Relaxed surfaces of Zn3TeS2 (Cc)

Miller indices refer to the conventional cell with roughly a = 7.0 Å, b = 12.1 Å, c = 7.0 Å, beta = 109.3°. A slab's termination, or an adsorbate's site, needn't be the most stable one. Unless it was free, the lattice is the bulk crystal's, which may come from another functional.

A (010) slab (8 S, 4 Te and 12 Zn atoms), relaxed in r2SCAN+rVV10:
24
Lattice="6.8519 0 0 -2.2752 6.4733 0 0 0 24.2202" pbc="T T F"
Te -0.03 2.648 6.872
S 2.313 5.807 7.097
Zn 6.567 0.238 7.664
Zn 2.15 3.655 7.766
Zn 3.405 0.196 8.886
S -1.045 5.784 9.089
S 3.517 2.541 9.225
Zn -1.093 3.393 9.153
Zn 0.191 0.237 10.964
S 0.084 2.564 11.066
Te 2.346 5.797 11.057
Zn 2.37 3.186 11.197
Zn -1.056 3.186 13.023
S 3.51 2.564 13.154
Te -1.079 5.797 13.163
Zn 3.617 0.237 13.256
S 0.091 2.541 14.996
Zn 2.333 3.393 15.067
S 2.381 5.784 15.131
Zn -0.021 0.196 15.334
Zn -1.276 3.655 16.454
Zn 3.141 0.238 16.556
S -1.113 5.807 17.123
Te 3.396 2.648 17.348

A (101) slab (24 S, 12 Te and 36 Zn atoms), relaxed in r2SCAN+rVV10 with the first 24 atoms held:
72
Lattice="11.1896 0 0 0 11.8923 0 0 0 24.4799" pbc="T T F"
Zn 8.382 0.966 11.094
Zn 2.787 4.98 11.094
S 9.707 2.889 11.244
S 4.112 3.058 11.244
S 4.095 6.932 11.247
Te 9.684 6.968 11.242
Te 4.089 10.87 11.242
S 9.69 10.906 11.247
Zn 2.596 8.744 11.251
Zn 8.191 9.094 11.251
Zn 2.721 1.201 11.404
Zn 8.315 4.745 11.404
Zn 5.581 6.912 13.076
Zn 11.176 10.926 13.076
S 1.295 0.986 13.229
Te 6.883 1.022 13.224
Zn 10.985 2.798 13.233
Zn 5.391 3.148 13.233
Te 1.288 4.924 13.224
S 6.889 4.96 13.229
S 6.907 8.835 13.226
S 1.312 9.004 13.226
Zn 11.11 7.147 13.386
Zn 5.515 10.691 13.386
Te 4.145 6.98 6.952
Te 9.74 10.858 6.952
S 9.825 6.949 7.193
S 4.23 10.889 7.193
S 4.205 2.907 7.266
S 9.8 3.039 7.266
Zn 3.223 0.939 7.683
Zn 8.818 5.007 7.683
Zn 8.649 1.152 7.761
Zn 3.054 4.794 7.761
Zn 8.586 8.742 7.821
Zn 2.992 9.097 7.821
Zn 0.009 6.915 9.059
Zn 5.604 10.923 9.059
S 6.91 0.984 9.244
Zn 5.397 2.803 9.25
Zn 10.992 3.143 9.25
S 1.315 4.962 9.244
Te 1.244 0.991 9.281
Te 6.839 4.955 9.281
Zn 5.377 7.126 9.272
S 1.27 8.871 9.313
S 6.865 8.967 9.313
Zn 10.972 10.712 9.272
Zn 2.702 0.979 15.172
S 4.051 2.934 15.154
S 9.646 3.012 15.154
Zn 8.297 4.967 15.172
Te 4.104 6.93 15.219
S 9.637 6.934 15.205
Zn 8.19 8.789 15.228
Zn 2.595 9.05 15.228
S 4.042 10.905 15.205
Te 9.699 10.908 15.219
Zn 8.246 1.16 15.465
Zn 2.651 4.786 15.465
Zn 0.251 6.925 16.625
Zn 5.846 10.914 16.625
Zn 5.754 2.859 16.67
Zn 0.159 3.087 16.67
Zn 6.014 7.067 16.89
Zn 0.419 10.772 16.89
S 1.406 8.788 17.203
S 7.001 9.05 17.203
S 6.821 0.962 17.268
S 1.227 4.984 17.268
Te 1.526 1.083 17.533
Te 7.121 4.863 17.533

A (33-1) slab (24 S, 12 Te and 36 Zn atoms), relaxed in r2SCAN+rVV10 with the first 24 atoms held:
72
Lattice="6.8649 0 0 -0.0226 19.3928 0 0 0 24.4846" pbc="T T F"
Zn 6.549 3.232 11.098
Zn 1.932 6.267 11.092
S 6.575 5.594 11.229
Te 2.05 8.841 11.241
S 4.367 2.369 11.256
Zn 4.581 9.499 11.302
Te 4.388 12.073 11.272
Zn 6.842 12.928 11.273
S 6.711 15.29 11.314
S 2.069 18.53 11.261
Zn 4.272 0.018 11.386
Zn 2.008 16.179 11.411
Zn 5.391 16.164 13.079
Zn 0.774 19.199 13.073
Te 0.915 2.381 13.222
S 0.934 12.07 13.242
S 3.209 15.302 13.237
S 5.417 18.526 13.211
Zn 3.446 3.039 13.283
Te 3.253 5.613 13.253
Zn 5.706 6.468 13.254
S 5.575 8.83 13.295
Zn 0.873 9.718 13.392
Zn 3.114 12.95 13.368
Te 4.206 2.498 6.96
Te 6.647 5.745 7.012
S 4.387 11.989 7.216
S 6.545 15.234 7.233
S 1.812 18.621 7.211
S 2.142 8.94 7.286
Zn 3.875 0.064 7.607
Zn 6.507 3.303 7.75
Zn 1.556 16.425 7.658
Zn 1.969 6.758 7.845
Zn 6.299 13.057 7.82
Zn 4.111 9.853 7.904
Zn 3.133 12.693 9.02
Zn 0.872 9.704 9.071
Zn 1.101 0.028 9.273
S 1.003 2.397 9.338
Zn 3.226 3.216 9.302
S 3.279 5.588 9.31
Zn 5.503 6.426 9.285
S 5.572 8.793 9.305
S 0.898 12.047 9.261
Te 3.184 15.27 9.252
Zn 5.711 15.913 9.275
Te 5.512 18.511 9.299
S 4.352 11.996 15.139
S 6.658 5.627 15.229
S 2.067 8.807 15.203
Zn 4.306 9.61 15.192
Zn 6.605 12.689 15.205
Te 6.668 15.288 15.184
Te 2.102 18.543 15.238
Zn 4.569 0.018 15.254
S 4.455 2.369 15.267
Zn 2.314 15.963 15.319
Zn 6.619 3.282 15.408
Zn 1.994 6.445 15.417
Zn 2.855 3.345 16.607
Zn 5.075 6.457 16.656
Zn 3.15 13.127 16.716
Zn 0.521 0.333 16.842
Zn 0.732 9.743 16.781
Zn 5.163 16.522 16.836
S 3.107 5.515 17.22
S 0.862 2.518 17.292
S 3.306 15.312 17.29
S 5.397 18.72 17.297
Te 5.312 8.849 17.501
Te 0.917 12.161 17.521

A (001) slab (8 S, 4 Te and 12 Zn atoms), relaxed in r2SCAN+rVV10 with the first 6 atoms held:
24
Lattice="6.8615 0 0 3.4307 5.9461 0 0 0 27.2064" pbc="T T F"
Zn 3.698 2.798 13.612
Zn 6.883 4.98 13.594
Zn 7.116 1.201 13.809
S 2.473 0.986 14.475
S 5.888 3.058 14.483
Te 9.336 4.924 14.467
Te 4.823 4.821 7.76
Zn 2.447 1.199 7.949
Zn 9.147 5.072 7.932
S 4.704 1.131 8.148
S 8.085 3.089 8.165
Zn 4.869 4.716 10.35
Zn 4.569 1 10.415
Zn 8.259 3.148 10.435
Te 7.064 0.97 11.272
S 3.615 2.942 11.32
S 7.012 4.961 11.307
Zn 2.365 0.96 16.705
Zn 5.932 3.035 16.785
Zn 9.369 4.871 17.014
S 8.152 2.87 17.691
S 4.791 5.03 17.784
Te 4.7 1.066 18.19
Zn 7.227 0.985 18.597

A (010) slab (12 S, 6 Te and 18 Zn atoms), relaxed in r2SCAN+rVV10 with the first 16 atoms held:
36
Lattice="6.8519 0 0 -2.2752 6.4733 0 0 0 30.1664" pbc="T T F"
S 0.014 2.602 11.124
Zn 2.284 3.234 11.144
S 3.44 2.602 13.096
Zn 5.71 3.234 13.076
Te -1.132 5.838 13.132
Zn 3.547 0.288 13.311
Zn 2.219 3.472 14.908
S 0.026 2.59 14.999
S 2.314 5.826 15.168
Zn -0.069 0.235 15.258
Zn -1.016 3.525 16.855
Te 3.432 2.601 17.034
S -1.124 5.838 17.07
Zn 1.147 6.47 17.09
S 2.302 5.838 19.042
Zn 4.573 6.47 19.022
Te -0.099 2.694 6.898
S 2.249 5.855 7.105
Zn 6.504 0.278 7.673
Zn 2.089 3.703 7.758
Zn 3.343 0.237 8.9
S -1.109 5.825 9.099
S 3.457 2.584 9.206
Zn -1.143 3.429 9.196
Zn 0.11 0.286 10.953
Te 2.272 5.847 11.082
Te -0.017 2.61 19.084
Zn 2.398 3.523 19.213
Zn 3.42 0.192 20.971
S -1.106 5.821 20.96
S 3.454 2.588 21.067
Zn -1.22 3.473 21.266
Zn 6.652 0.466 22.408
Zn 1.941 3.514 22.493
S -0.039 2.618 23.062
Te 2.19 5.93 23.269
